Relaxed surfaces of Ga2TaSbO8 (Imm2)

Miller indices refer to the conventional cell with roughly a = 6.5 Å, b = 6.5 Å, c = 6.1 Å. A slab's termination, or an adsorbate's site, needn't be the most stable one. Unless it was free, the lattice is the bulk crystal's, which may come from another functional.

A (100) slab (6 Ga, 24 O, 3 Sb and 3 Ta atoms), relaxed in r2SCAN:
36
Lattice="6.0639 0 0 0 6.5341 0 0 0 24.0569" pbc="T T F"
O 4.546 0 7.45
O 1.507 0 7.575
Ta 3.084 0 8.541
O 6.059 2.032 8.572
O 3.031 2.067 8.566
O 3.031 4.467 8.566
O 6.059 4.502 8.572
Ga 6.039 0 8.71
Ga 1.491 3.267 8.841
Sb 4.572 3.267 8.845
O 4.512 0 10.042
O 1.502 0 10.07
O 1.485 3.267 10.715
O 4.552 3.267 10.761
Sb 1.55 0 12.028
Ga 4.506 0 12.028
O 3.02 1.336 12.028
O 6.058 1.301 12.028
Ta 0.093 3.267 12.028
Ga 3.021 3.267 12.028
O 3.02 5.198 12.028
O 6.058 5.233 12.028
O 1.485 3.267 13.342
O 4.552 3.267 13.296
O 1.502 0 13.986
O 4.512 0 14.015
Ga 1.491 3.267 15.216
Sb 4.572 3.267 15.212
Ga 6.039 0 15.347
Ta 3.084 0 15.516
O 6.059 2.032 15.484
O 3.031 2.067 15.491
O 3.031 4.467 15.491
O 6.059 4.502 15.484
O 1.507 0 16.482
O 4.546 0 16.607

A (100) slab with H added as an adsorbate (6 Ga, 1 H, 24 O, 3 Sb and 3 Ta atoms, net moment 1 μB), relaxed in r2SCAN with the first 22 atoms held:
37
Lattice="6.0639 0 0 0 6.5341 0 0 0 24.0569" pbc="T T F"
O 4.546 0 6.2
O 1.507 0 6.325
Ta 3.084 0 7.291
O 6.059 2.032 7.322
O 3.031 2.067 7.316
O 3.031 4.467 7.316
O 6.059 4.502 7.322
Ga 6.039 0 7.46
Ga 1.491 3.267 7.591
Sb 4.572 3.267 7.595
O 1.502 0 8.82
O 4.512 0 8.792
O 1.485 3.267 9.465
O 4.552 3.267 9.511
Sb 1.55 0 10.778
Ga 4.506 0 10.778
O 3.02 1.336 10.778
O 6.058 1.301 10.778
Ta 0.093 3.267 10.778
Ga 3.021 3.267 10.778
O 3.02 5.198 10.778
O 6.058 5.233 10.778
O 1.525 3.261 12.027
O 4.599 3.26 12.121
O 4.536 0.021 12.737
O 1.544 0.006 12.756
Ga 1.535 3.281 13.883
Ga 0.056 6.53 14.03
Ta 3.202 0.003 14.147
Sb 4.63 3.272 14.133
O 0.117 4.563 14.115
O 0.13 1.985 14.175
O 2.959 2.006 14.194
O 2.962 4.551 14.15
O 4.609 0.012 15.304
O 1.533 6.514 15.38
H 1.377 0.704 15.993

A (100) slab (6 Ga, 24 O, 3 Sb and 3 Ta atoms), relaxed in HSE06+D4 with the first 22 atoms held:
36
Lattice="6.0639 0 0 0 6.5341 0 0 0 24.0569" pbc="T T F"
O 4.546 0 6.2
O 1.507 0 6.325
Ta 3.084 0 7.291
O 6.059 2.032 7.322
O 3.031 2.067 7.316
O 3.031 4.467 7.316
O 6.059 4.502 7.322
Ga 6.039 0 7.46
Ga 1.491 3.267 7.591
Sb 4.572 3.267 7.595
O 1.502 0 8.82
O 4.512 0 8.792
O 1.485 3.267 9.465
O 4.552 3.267 9.511
Sb 1.55 0 10.778
Ga 4.506 0 10.778
O 3.02 1.336 10.778
O 6.058 1.301 10.778
Ta 0.093 3.267 10.778
Ga 3.021 3.267 10.778
O 3.02 5.198 10.778
O 6.058 5.233 10.778
O 4.554 3.267 12.029
O 1.485 3.267 12.078
O 1.503 0 12.721
O 4.513 0 12.753
Ga 1.488 3.267 13.943
Sb 4.57 3.267 13.931
Ga 6.036 0 14.072
Ta 3.082 0 14.239
O 6.048 2.04 14.203
O 3.039 2.071 14.206
O 3.039 4.463 14.206
O 6.048 4.494 14.203
O 1.51 0 15.198
O 4.54 0 15.327

A (100) slab with H added as an adsorbate (6 Ga, 1 H, 24 O, 3 Sb and 3 Ta atoms, net moment 1 μB), relaxed in HSE06+D4 with the first 22 atoms held:
37
Lattice="6.0639 0 0 0 6.5341 0 0 0 24.0569" pbc="T T F"
O 4.546 0 6.2
O 1.507 0 6.325
Ta 3.084 0 7.291
O 6.059 2.032 7.322
O 3.031 2.067 7.316
O 3.031 4.467 7.316
O 6.059 4.502 7.322
Ga 6.039 0 7.46
Ga 1.491 3.267 7.591
Sb 4.572 3.267 7.595
O 1.502 0 8.82
O 4.512 0 8.792
O 1.485 3.267 9.465
O 4.552 3.267 9.511
Sb 1.55 0 10.778
Ga 4.506 0 10.778
O 3.02 1.336 10.778
O 6.058 1.301 10.778
Ta 0.093 3.267 10.778
Ga 3.021 3.267 10.778
O 3.02 5.198 10.778
O 6.058 5.233 10.778
O 1.523 3.262 12.014
O 4.598 3.261 12.103
O 1.543 0.006 12.741
O 4.535 0.019 12.727
Ga 1.534 3.281 13.865
Ga 0.049 6.531 13.994
Ta 3.199 0.004 14.127
O 0.12 1.991 14.146
Sb 4.629 3.273 14.096
O 2.967 4.549 14.124
O 0.108 4.558 14.089
O 2.963 2.006 14.162
O 4.598 0.013 15.277
O 1.526 6.516 15.344
H 1.381 0.66 16.003
